Relaxed surfaces of La4Al2O9 (P21/c)

Miller indices refer to the conventional cell with roughly a = 7.8 Å, b = 11.1 Å, c = 11.5 Å, beta = 109.4°. A slab's termination, or an adsorbate's site, needn't be the most stable one. Unless it was free, the lattice is the bulk crystal's, which may come from another functional.

A (22-1) slab (32 Al, 64 La and 144 O atoms), relaxed in r2SCAN+rVV10:
240
Lattice="13.6079 0 0 -0.1095 21.4415 0 0 0 27.788" pbc="T T F"
O 3.61 2.705 7.957
O 10.412 13.581 8.115
O 10.212 2.737 8.278
O 3.893 9.461 8.272
O 10.788 10.437 8.279
O 10.613 17.49 8.252
O 0.348 4.398 8.379
O 3.955 5.834 8.359
O 7.121 11.847 8.351
O 3.412 13.404 8.354
O 7.234 1.208 8.464
O 0.343 15.044 8.451
O 3.779 16.406 8.489
O 10.524 21.203 8.586
Al 11.124 1.37 8.706
O 7.585 7.597 8.73
O 0.869 8.706 8.654
Al 4.299 14.808 8.689
O 7.565 18.188 8.66
O 0.649 19.397 8.734
La 7.974 3.342 8.804
Al 4.131 4.165 8.821
La 1.403 2.425 8.898
Al 10.935 12.079 8.873
La 1.097 12.916 8.872
La 4.885 11.455 9.038
La 8.138 13.783 8.999
La 11.628 15.451 8.971
La 4.948 1.05 9.054
La 11.759 4.575 9.131
La 1.521 6.306 9.144
La 8.379 9.967 9.084
La 1.449 17.051 9.075
La 8.166 20.579 9.088
La 5.207 7.671 9.213
Al 2.398 9.36 9.226
Al 9.111 17.515 9.214
La 11.898 19.239 9.267
La 12.232 8.983 9.449
O 2.583 0.342 9.484
O 12.555 1.872 9.512
O 9.437 5.288 9.457
O 5.766 14.59 9.545
La 5.328 18.059 9.484
O 5.653 3.635 9.593
Al 8.813 6.902 9.748
O 12.499 12.266 9.691
Al 1.899 20.138 9.712
O 12.753 6.647 9.832
O 5.878 20.338 9.848
O 2.299 10.98 9.922
O 9.076 15.876 9.887
O 3.104 18.846 9.903
O 2.805 4.095 10
O 9.961 8.234 10.033
O 6.163 9.724 9.992
O 9.594 12.028 10.048
O 12.876 17.252 10.036
O 2.89 8.019 10.315
O 9.582 18.849 10.31
O 8.165 2.921 11.062
O 1.313 13.485 11.067
O 8.446 21.345 11.306
O 4.816 1.233 11.388
O 1.117 2.658 11.436
O 11.713 4.302 11.44
O 8.256 6.723 11.433
O 4.887 11.963 11.439
O 11.601 15.011 11.368
O 1.819 16.455 11.376
O 1.38 20.21 11.418
O 7.847 13.429 11.468
Al 2.156 4.083 11.61
O 1.454 5.679 11.681
O 5.379 7.308 11.718
Al 8.974 12.082 11.679
O 12.076 19.718 11.676
O 8.353 10.46 11.844
O 5.212 17.972 11.826
O 12.107 8.985 11.875
Al 8.625 1.498 12.014
La 12.46 2.078 12.045
La 12.52 12.978 12.048
La 5.637 14.144 12.003
La 5.701 3.304 12.089
Al 1.816 14.847 12.071
La 9.454 4.684 12.244
La 12.849 6.392 12.248
La 2.625 11.653 12.225
La 5.966 20.754 12.238
La 2.604 0.852 12.297
La 6.004 9.909 12.302
La 9.381 15.303 12.281
La 12.748 16.937 12.318
Al 6.847 6.762 12.496
La 9.703 8.591 12.511
La 2.852 18.403 12.453
La 9.778 19.538 12.511
Al -0.033 20.126 12.471
La 3.049 7.431 12.569
O 10.131 1.905 12.806
O 3.403 3.751 12.782
O 10.184 12.647 12.809
O 7.129 15.988 12.798
O 0.295 11.138 12.868
O 3.295 14.316 12.855
Al 13.328 9.499 13.028
Al 6.46 17.581 12.996
O 7.241 1.443 13.093
O 6.874 5.131 13.138
O 0.835 8.147 13.149
O 3.729 9.665 13.145
O 0.421 14.877 13.143
O 10.51 17.319 13.064
O 7.484 19.009 13.125
O 3.775 20.444 13.104
O 0.117 0.287 13.16
O 10.628 6.551 13.189
O 0.46 18.732 13.445
O 7.346 8.09 13.544
O 12.647 2.837 14.244
O 5.816 13.637 14.343
O 2.656 1.262 14.643
O 5.55 2.78 14.639
O 9.365 4.377 14.599
O 13.119 5.797 14.65
O 6.268 10.64 14.628
O 5.855 17.492 14.645
O 12.752 9.485 14.695
O 2.501 11.925 14.684
O 12.399 13.36 14.663
O 9.373 15.05 14.724
Al 6.665 1.429 14.76
Al 13.423 14.788 14.792
O 2.981 18.053 14.933
O 5.981 21.231 14.92
O 2.982 7.177 15.006
O 9.862 9.023 14.982
O 12.755 16.381 14.99
O 9.7 19.722 14.979
La 3.337 3.497 15.219
La 10.29 2.336 15.277
Al 13.146 4.166 15.292
Al 6.308 12.243 15.317
La 10.105 12.831 15.277
La 3.424 13.966 15.335
La 0.381 1.019 15.486
La 7.144 4.535 15.539
La 10.539 6.243 15.544
La 3.781 10.076 15.491
La 0.309 11.615 15.55
La 7.135 15.432 15.47
La 10.502 17.066 15.507
La 3.651 20.716 15.563
La 0.684 7.624 15.699
La 7.533 8.85 15.743
Al 4.459 17.522 15.717
La 7.363 19.391 15.74
Al 11.368 9.43 15.774
La 0.638 18.225 15.785
O 11.641 0.468 15.944
O 7.886 1.943 15.913
O 1.064 14.397 15.962
O 1.006 3.619 16.07
O 4.931 5.248 16.107
O 7.808 12.651 16.112
Al 10.909 20.287 16.109
Al 4.229 6.844 16.178
O 8.28 6.625 16.348
O 12.037 18.94 16.32
O 1.389 20.406 16.349
O 11.737 4.204 16.355
O 5.268 8.269 16.352
O 1.569 9.694 16.4
O 4.896 12.159 16.37
O 4.457 15.914 16.412
O 8.282 17.358 16.42
O 11.438 11.024 16.482
O 11.828 8.007 16.726
O 4.962 18.884 16.721
O 3.495 2.909 17.473
O 10.302 13.52 17.478
O 10.29 20.341 17.74
O 0.223 1.203 17.796
O 10.032 2.693 17.755
O 3.58 6.832 17.788
O 7.008 15.117 17.752
O 0.398 12.031 17.94
O 3.172 13.523 17.885
O 10.807 16.493 17.901
O 3.977 21.389 17.866
Al 11.18 4.025 18.04
O 7.24 4.281 17.956
Al 4.377 12.231 18.076
O 7.385 20.103 18.097
O 0.732 7.292 18.195
O 0.509 17.779 18.243
La 7.761 1.944 18.339
O 10.556 5.639 18.331
O 7.438 9.055 18.276
O 3.802 10.585 18.304
La 0.948 14.31 18.304
La 7.986 13.13 18.521
Al 3.987 1.567 18.562
La 1.178 3.256 18.575
La 4.864 4.622 18.644
Al 10.772 14.854 18.574
La 11.614 0.96 18.704
La 8.234 6.353 18.657
La 1.437 9.877 18.734
La 11.718 11.79 18.7
La 4.827 15.318 18.713
La 1.39 20.914 18.75
La 8.255 16.918 18.817
La 11.745 18.586 18.789
La 4.982 8.502 18.89
La 5.179 19.453 18.916
Al 8.949 20.29 18.915
Al 2.254 6.763 18.966
La 12.019 7.585 18.984
O 5.517 2.222 19.134
O 12.408 3.331 19.058
Al 8.869 9.557 19.082
O 5.627 12.972 19.054
O 12.318 14.181 19.128
Al 1.977 17.561 19.099
O 9.359 11.166 19.202
O 12.759 9.72 19.324
O 2.496 15.963 19.299
O 5.933 17.325 19.337
O 2.43 5.094 19.429
O 6.037 6.529 19.409
O 2.863 18.965 19.434
O 12.763 20.522 19.437
O 9.205 0.491 19.509
O 2.492 1.467 19.516
O 9.781 8.191 19.51
O 9.271 14.879 19.536
O 9.472 18.788 19.673
O 2.775 8.222 19.831

A (011) slab (16 Al, 32 La and 72 O atoms), relaxed in r2SCAN+rVV10:
120
Lattice="7.9262 0 0 3.8691 15.4038 0 0 0 30.7014" pbc="T T F"
O 6.957 0.943 7.828
O 8.906 14.164 7.757
O 3.061 0.862 7.899
Al 7.396 14.691 8.327
Al 10.409 14.763 8.263
La 1.073 2.067 8.518
La 5.014 2.461 8.656
O 5.043 9.983 8.942
O 8.906 9.999 8.965
O 2.856 3.332 9.386
O 7.192 3.317 9.412
O 7.078 6.398 9.423
O 2.932 6.392 9.539
O 11.098 13.83 9.502
O 6.776 13.691 9.558
La 3.012 11.018 9.675
La 6.976 10.993 9.82
La 5.002 7.845 9.885
La 8.961 7.834 9.905
O 5.023 4.59 10.216
Al 3.28 4.848 10.206
Al 6.762 4.88 10.157
O 5.025 1.194 10.452
O 1.107 1.205 10.594
O 6.965 8.926 10.781
O 3.035 9.017 10.83
O 9.181 11.916 11.178
La 4.944 14.209 11.182
O 4.671 11.843 11.275
La 8.989 14.247 11.289
La 7.064 2.099 11.779
La 3.013 2.041 11.87
O 2.887 4.53 11.916
O 7.193 4.632 11.858
O 6.986 15.078 12.239
O 5.057 7.339 12.301
O 10.898 15.11 12.34
O 8.932 7.336 12.391
O 6.965 11.184 12.57
Al 8.657 11.55 12.818
Al 5.273 11.524 12.895
La 7.011 8.624 13.03
La 5.058 5.192 13.121
La 3.01 8.51 13.087
O 5.219 2.718 13.218
O 0.891 2.645 13.27
La 8.971 5.192 13.353
O 9.215 10.15 13.684
O 5.065 13.077 13.726
O 8.879 13.097 13.654
O 4.807 10.08 13.785
O 3.079 1.62 14.421
O 6.941 5.935 14.537
O 3.115 6.034 14.482
La 6.976 14.433 14.517
La 10.919 14.181 14.581
Al 4.775 1.957 14.74
Al 1.389 1.925 14.784
O 5.32 0.32 15.042
O 0.894 0.279 15.168
O 7.22 8.627 15.534
O 2.794 8.586 15.659
Al 6.725 6.982 15.917
Al 3.34 6.949 15.961
La 8.99 10.129 16.12
O 4.999 2.872 16.22
O 1.173 2.971 16.165
La 5.008 9.877 16.185
O 5.036 7.286 16.281
O 7.177 14.23 16.916
O 3.104 11.213 17.048
O 6.918 11.233 16.975
O 10.695 14.16 17.017
La 7.07 3.714 17.349
O 7.223 6.261 17.431
O 2.896 6.188 17.483
La 5.104 0.396 17.615
La 3.056 3.714 17.58
La 1.103 0.282 17.671
Al 6.711 12.785 17.806
Al 3.326 12.76 17.884
O 5.018 13.126 18.131
O 7.109 1.57 18.311
O 3.057 1.567 18.401
O 9.011 9.2 18.362
O 4.997 9.232 18.462
O 8.848 4.274 18.844
O 5.227 4.376 18.785
La 5.101 6.865 18.832
La 8.976 6.807 18.923
La 2.994 10.063 19.412
O 7.313 12.467 19.426
La 7.04 10.101 19.519
O 10.729 12.394 19.523
O 8.948 15.293 19.872
O 5.019 15.384 19.92
O 7.007 7.701 20.108
O 3.089 7.712 20.25
Al 1.352 4.026 20.544
Al 4.834 4.058 20.495
O 3.091 4.316 20.485
La 3.112 1.061 20.816
La 7.08 1.072 20.796
La 5.007 13.317 20.881
La 8.971 13.292 21.026
O 5.208 10.619 21.143
O 5.182 2.514 21.163
O 8.812 10.48 21.199
O 1.036 2.508 21.279
O 5.259 5.574 21.315
O 8.848 5.589 21.289
O 11.004 14.311 21.736
O 6.941 14.327 21.76
La 3.1 6.445 22.045
La 7.041 6.839 22.183
Al 9.501 9.547 22.438
Al 4.587 9.619 22.374
O 5.053 8.045 22.802
O 9.083 7.963 22.874
O 3.078 10.146 22.945

A (001) slab (16 Al, 32 La and 72 O atoms), relaxed in r2SCAN+rVV10 with the first 44 atoms held:
120
Lattice="11.0611 0 0 0 15.8524 0 0 0 26.3116" pbc="T T F"
La 1.387 0.878 11.142
La 1.387 8.805 11.142
La 1.389 4.905 11.241
La 1.389 12.832 11.241
O 2.991 2.667 11.715
O 2.991 10.593 11.715
O 2.932 7.088 11.845
O 2.932 15.014 11.845
O 8.129 0.65 12.223
O 8.129 8.576 12.223
O 8.071 5.072 12.353
O 8.071 12.998 12.353
La 9.672 2.833 12.827
La 9.672 10.759 12.827
La 9.674 6.86 12.925
La 9.674 14.786 12.925
O 10.977 4.819 13.131
O 10.977 12.745 13.131
O 0.005 0.912 13.18
O 0.005 8.838 13.18
Al 3.38 3.15 13.35
O 2.882 4.843 13.346
Al 3.38 11.076 13.35
O 2.882 12.769 13.346
Al 3.357 6.535 13.439
Al 3.357 14.462 13.439
O 5.037 2.935 13.896
O 5.037 6.753 13.876
O 5.037 10.861 13.896
O 5.037 14.679 13.876
La 6.422 0.855 14.031
La 6.422 8.781 14.031
La 6.572 4.869 14.251
La 6.572 12.795 14.251
O 7.925 2.657 14.588
O 7.925 10.583 14.588
O 2.378 2.595 14.687
O 7.908 7.077 14.741
O 2.378 10.522 14.687
O 7.908 15.004 14.741
O 2.395 7.015 14.84
O 2.395 14.942 14.84
La 1.041 4.804 15.177
La 1.041 12.73 15.177
O 2.558 3.229 7.43
O 2.558 11.155 7.43
O 3.08 6.371 7.88
O 3.08 14.297 7.88
Al 2.142 1.743 8.133
Al 2.142 9.669 8.133
Al 2.334 4.822 8.189
Al 2.334 12.748 8.189
O 0.55 1.183 8.471
O 0.55 9.11 8.471
O 0.596 4.876 8.673
O 0.596 12.802 8.673
La 10.239 6.883 8.791
La 10.239 14.809 8.791
La 9.934 2.988 8.999
La 9.934 10.914 8.999
O 8.848 0.752 9.328
O 3.22 1.131 9.316
O 8.848 8.678 9.328
O 3.22 9.057 9.316
O 8.819 5.163 9.442
O 8.819 13.089 9.442
La 4.402 6.813 9.703
La 4.402 14.74 9.703
O 3.184 4.625 9.77
O 3.184 12.551 9.77
La 4.717 2.876 10.156
La 4.717 10.802 10.156
O 5.962 0.824 10.288
O 5.949 4.962 10.294
O 5.962 8.75 10.288
O 5.949 12.889 10.294
Al 7.663 1.134 10.583
O 7.952 2.91 10.643
Al 7.663 9.06 10.583
O 7.952 10.836 10.643
Al 7.634 4.677 10.671
Al 7.634 12.604 10.671
O 0.008 2.895 10.902
O 0.031 6.881 10.875
O 0.008 10.822 10.902
O 0.031 14.807 10.875
La 0.929 0.855 15.468
O 10.597 6.77 15.454
La 0.929 8.781 15.468
O 10.597 14.697 15.454
O 10.53 2.852 15.604
O 10.53 10.778 15.604
Al 8.855 3.111 16.033
O 8.519 4.849 16.038
Al 8.982 6.541 16.013
Al 8.855 11.037 16.033
O 8.519 12.776 16.038
Al 8.982 14.468 16.013
O 5.625 0.903 16.324
O 5.625 8.829 16.324
La 3.94 2.793 16.433
La 3.94 10.72 16.433
O 5.633 4.697 16.457
O 5.633 12.624 16.457
La 3.989 6.807 16.719
La 3.989 14.733 16.719
O 2.744 4.771 16.788
O 2.744 12.697 16.788
O 2.751 0.895 17.048
O 2.751 8.821 17.048
O 8.11 2.71 17.593
O 8.475 6.995 17.624
O 8.11 10.637 17.593
O 8.475 14.921 17.624
La 7.13 5.007 18.032
La 7.13 12.934 18.032
La 6.99 0.697 18.056
La 6.99 8.623 18.056
O 5.733 6.756 18.513
O 5.733 14.682 18.513

A (12-1) slab (24 Al, 48 La and 108 O atoms), relaxed in r2SCAN+rVV10 with the first 82 atoms held:
180
Lattice="11.4625 0 0 5.6109 18.4977 0 0 0 30.0575" pbc="T T F"
La 3.914 0.71 12.111
La 11.048 5.327 12.121
O 4.122 3.44 12.223
O 12.043 17.834 12.203
O 9.812 2.825 12.253
O 7.007 3.981 12.351
O 9.927 13.238 12.378
Al 14.23 13.734 12.443
O 7.684 9.044 12.545
La 11.025 15.61 12.459
La 7.331 6.575 12.618
La 3.891 10.578 13.006
O 3.538 8.109 13.08
La 11.659 1.542 13.166
Al 8.454 3.418 13.181
O 1.295 3.914 13.246
O 4.214 13.171 13.274
O 7.1 13.713 13.402
O 12.872 14.327 13.372
O 16.253 17.817 13.421
La 11.636 11.826 13.504
La 7.308 16.443 13.514
O 2.115 0.3 13.643
O 10.626 9.652 13.622
O 9.057 4.984 13.728
Al 8.787 13.42 13.715
O 5.484 6.066 14.108
O 4.924 1.216 14.228
La 5.386 3.604 14.272
La 12.52 8.223 14.279
O 13.435 10.474 14.333
O 9.299 15 14.3
Al 4.126 7.124 14.412
La 7.005 0.073 14.48
O 7.867 2.422 14.505
O 11.256 6.212 14.706
La 8.546 9.736 14.79
O 9.119 12.129 14.847
O 8.429 7.328 14.869
O 11.348 16.605 14.869
Al 15.921 17.099 14.982
Al 9.569 5.995 15.075
O 2.679 6.489 15.188
O 4.909 10.966 15.21
O 5.599 15.766 15.189
La 5.482 13.358 15.268
O 14.234 16.883 15.351
O 12.012 2.175 15.553
La 1.412 4.524 15.577
Al 9.902 15.97 15.645
O 12.054 12.621 15.725
La 3.03 0.993 15.785
O 3.492 3.381 15.83
O 4.728 8.095 15.758
La 12.97 14.872 15.778
O 8.544 17.029 15.949
Al 5.241 9.674 16.343
O 16.433 18.11 16.33
O 6.301 4.296 16.415
O 14.864 13.442 16.436
La 6.719 6.652 16.544
O 9.237 5.278 16.636
La 13.853 11.269 16.554
O 12.618 8.767 16.686
O 6.927 9.382 16.656
O 7.122 0.683 16.811
O 9.813 9.923 16.784
Al 11.425 1.178 16.876
La 8.22 3.054 16.892
O 10.489 14.985 16.978
La 10.136 12.517 17.051
La 6.697 16.519 17.439
O 6.344 14.051 17.513
La 3.002 7.484 17.599
Al 11.26 9.36 17.614
O 1.409 0.615 17.706
O 4.1 9.856 17.679
O 4.295 1.157 17.835
O 10.067 1.771 17.805
La 4.502 3.887 17.946
O 1.985 5.261 17.854
La 14.442 17.767 17.937
O 9.824 16.577 8.041
O 12.457 14.807 8.095
La 4.582 0.23 8.365
O 11.8 1.838 8.739
O 6.597 5.991 8.835
Al 11.28 15.827 8.799
La 8.86 5.622 9.018
O 13.588 11.503 8.976
La 14.163 13.685 9.005
O 4.151 7.931 9.081
O 4.756 12.666 9.23
La 4.449 10.322 9.275
O 11.884 17.414 9.341
O 7.903 3.603 9.364
O 2.724 0.111 9.613
Al 5.714 7.288 9.595
O 6.536 8.835 9.847
La 9.858 2.267 9.865
La 8.219 16.054 9.92
Al 1.284 1.131 9.97
O 10.502 4.549 10
O 7.828 13.8 9.984
La 9.739 12.612 10.143
O 5.6 1.308 10.229
O 10.523 14.989 10.175
La 5.864 4.008 10.367
O 8.54 0.258 10.472
Al 6.833 0.017 10.609
O 8.567 10.711 10.581
Al 13.107 11.005 10.567
O 14.292 9.763 10.925
O 11.417 10.869 10.933
O 11.474 0.373 10.965
O 2.044 5.152 10.971
La 2.883 7.237 10.986
O 5.379 6.394 11.115
O 9.129 6.754 11.093
Al 7.101 9.908 11.113
O 14.777 14.76 11.103
La 5.863 13.458 11.207
O 1.956 2.134 11.285
O 6.251 15.884 11.333
La 15.653 17.125 11.296
O 5.673 10.93 11.378
La 10.106 8.948 11.455
O 13.591 12.23 11.766
Al 2.427 3.741 11.884
O 9.065 16.837 11.949
O 11.989 7.567 11.997
O 4.962 6.257 18.108
O 13.501 15.527 18.06
Al 5.99 0.856 18.174
O 11.899 10.864 18.292
La 15.384 14.146 18.602
O 7.776 7.211 18.725
O 8.354 12.165 18.68
O 6.46 2.463 18.773
La 9.837 5.97 18.762
La 8.164 9.636 18.851
Al 6.926 13.186 18.945
O 8.648 16.7 18.942
O 10.713 8.334 18.954
O 16.36 16.341 18.964
O 8.405 4.223 19.093
O 14.073 12.226 19.124
O 11.198 13.332 19.132
La 11.144 15.857 19.072
O 11.983 17.942 19.086
Al 1.583 4.58 19.449
Al 12.383 12.089 19.491
O 5.46 12.384 19.477
O 11.339 4.339 19.585
La 2.553 0.589 19.691
O 2.816 3.289 19.828
O 3.505 8.105 19.882
La 4.288 10.483 19.915
O 9.377 0.048 20.058
Al 7.133 3.466 20.088
La 5.808 7.04 20.138
O 6.199 9.294 20.074
La 10.021 2.33 20.192
O 7.492 14.26 20.21
O 5.692 4.486 20.445
Al 8.313 15.807 20.462
O 0.514 0.993 20.693
O 2.143 5.681 20.716
O 9.271 10.429 20.827
La 9.579 12.773 20.782
O 9.876 15.163 20.976
La 16.63 17.472 21.039
La 11.327 9.409 21.052
O 11.902 11.591 21.081
O 7.43 17.103 21.222
O 8.079 2.759 21.319
Al 2.748 7.267 21.258
La 3.835 4.367 21.693
O 4.204 6.517 22.017
O 13.032 8.287 21.962

A (013) slab (24 Al, 48 La and 108 O atoms), relaxed in r2SCAN+rVV10 with the first 62 atoms held:
180
Lattice="7.9262 0 0 3.8691 34.8721 0 0 0 25.701" pbc="T T F"
O 9.138 17.282 11.08
O 4.718 17.219 11.22
O 7.265 0.537 11.407
O 2.845 0.473 11.547
La 8.982 13.094 11.739
O 6.953 23.39 11.748
O 7.194 11.393 11.791
La 4.955 13.063 11.832
O 2.773 11.409 11.933
O 6.941 14.398 11.944
O 3.034 14.498 11.925
Al 8.646 23.863 11.905
O 4.969 31.924 11.921
Al 5.26 23.814 11.982
O 8.876 31.994 11.995
La 5.057 1.658 12.284
O 3.219 28.729 12.293
O 6.724 28.633 12.398
La 1.043 1.733 12.54
La 10.917 33.171 12.592
O 6.965 17.286 12.651
Al 8.658 17.767 12.709
La 6.89 33.142 12.686
Al 5.272 17.761 12.801
O 5.057 19.506 12.79
O 8.876 19.5 12.809
La 1.079 7.415 12.94
La 6.992 21.075 12.924
O 9.2 22.498 12.869
O 5.042 25.278 12.915
O 8.861 25.271 12.934
O 7.204 5.813 13.008
O 4.78 22.467 13.02
O 3.123 3.009 13.094
O 6.941 3.003 13.113
La 4.992 7.205 13.104
La 2.978 20.865 13.088
O 2.783 5.783 13.159
O 3.108 8.781 13.218
O 6.926 8.775 13.238
Al 6.711 10.519 13.227
Al 3.325 10.514 13.319
La 8.963 30.011 13.342
O 5.018 10.995 13.377
La 4.936 29.982 13.436
La 3.014 26.548 13.488
O 9.129 34.52 13.63
La 6.926 26.623 13.744
O 4.707 34.424 13.735
Al 6.723 4.467 14.046
O 6.977 31.159 14.033
Al 3.338 4.418 14.123
O 8.949 13.783 14.103
O 5.042 13.883 14.084
O 9.211 16.872 14.095
O 10.883 31.229 14.107
La 7.028 15.218 14.195
O 4.789 16.888 14.237
O 5.031 4.891 14.28
La 3.001 15.186 14.289
O 9.138 27.807 14.481
O 4.718 27.744 14.621
O 6.948 13.038 7.813
O 3.014 24.89 8.153
O 6.894 24.81 8.363
O 7.189 0.888 8.452
La 1.018 2.444 8.454
La 4.98 2.423 8.488
O 2.763 0.899 8.578
O 3.064 3.786 8.584
O 6.901 3.766 8.603
Al 8.44 13.221 8.623
O 8.91 21.5 8.62
Al 5.488 13.265 8.663
O 4.985 21.483 8.657
O 3.636 8.152 8.881
O 6.773 7.792 9.034
La 8.936 25.881 8.972
O 3.015 18.25 9.061
La 2.99 22.691 9.068
La 4.919 25.893 9.096
La 6.943 22.637 9.211
O 9.037 11.782 9.311
O 6.927 18.202 9.261
O 4.931 11.848 9.446
O 5.034 14.708 9.398
O 8.864 14.629 9.458
Al 8.342 7.52 9.673
Al 5.083 7.686 9.731
O 11.065 30.204 9.699
La 4.936 31.663 9.655
La 6.936 10.296 9.786
La 4.93 19.541 9.848
La 8.973 19.541 9.776
O 6.686 30.179 9.809
La 8.873 31.445 9.811
Al 10.585 34.826 9.822
La 3.059 10.077 9.871
O 6.986 27.196 9.882
O 10.83 27.192 9.905
Al 7.18 34.82 9.906
O 5.015 0.408 10.022
La 3.001 16.239 9.965
O 6.985 33.069 9.97
O 10.791 33.075 9.955
La 6.933 16.298 10.241
O 8.888 8.993 10.336
O 9.179 24.012 10.279
O 4.657 23.975 10.375
O 0.966 6.168 10.499
Al 10.612 28.755 10.608
O 1.044 3.197 10.699
O 4.969 3.273 10.657
La 6.959 4.583 10.715
La 3.003 4.669 10.654
O 5.183 9.177 10.749
Al 7.193 28.713 10.677
O 4.997 6.267 10.761
O 6.975 20.686 10.777
O 2.982 20.749 10.859
O 8.903 29.227 10.896
O 7.227 11.141 14.801
O 2.869 11.115 14.907
La 8.968 23.728 15.183
La 4.953 23.774 15.188
O 1.082 7.535 15.294
O 6.942 34.091 15.297
Al 8.692 34.296 15.289
O 5.014 7.567 15.398
O 7.004 22.048 15.419
O 6.963 24.98 15.374
O 2.996 25.078 15.357
Al 5.193 34.37 15.439
O 2.957 22.093 15.56
O 7.359 4.261 15.679
La 5.053 12.011 15.683
O 2.758 4.171 15.77
O 5.16 1.014 15.947
La 8.979 12.072 16.002
La 7.008 8.826 16.112
La 8.976 17.958 16.062
O 6.963 27.817 16.061
Al 8.669 28.276 16.137
La 3.063 8.838 16.199
Al 5.258 28.264 16.222
O 5.076 30.034 16.166
O 8.84 30.041 16.168
La 6.958 31.617 16.224
O 9.165 32.925 16.247
O 1.093 1.072 16.271
La 4.976 17.932 16.297
O 7.068 19.244 16.331
O 2.928 19.283 16.332
O 4.754 32.927 16.332
La 10.915 31.391 16.356
Al 6.534 20.858 16.475
La 3.293 2.142 16.588
La 6.923 2.236 16.57
O 3.12 13.663 16.632
O 7.046 16.465 16.564
Al 3.475 20.883 16.561
La 1.083 5.85 16.73
O 6.945 13.594 16.705
O 2.92 16.505 16.727
La 5.043 5.702 16.795
O 5.052 10.096 16.76
O 8.977 10.04 16.909
O 5.021 20.691 17.25
O 3.07 6.777 17.411
O 7.013 6.778 17.377
Al 6.489 15.05 17.366
Al 3.54 15.068 17.426
O 5.049 24.386 17.413
O 8.888 24.378 17.421
O 9.22 27.288 17.449
O 5.074 3.24 17.515
La 6.977 25.765 17.53
La 3.01 25.741 17.606
O 4.769 27.293 17.571
O 5.032 15.45 18.172
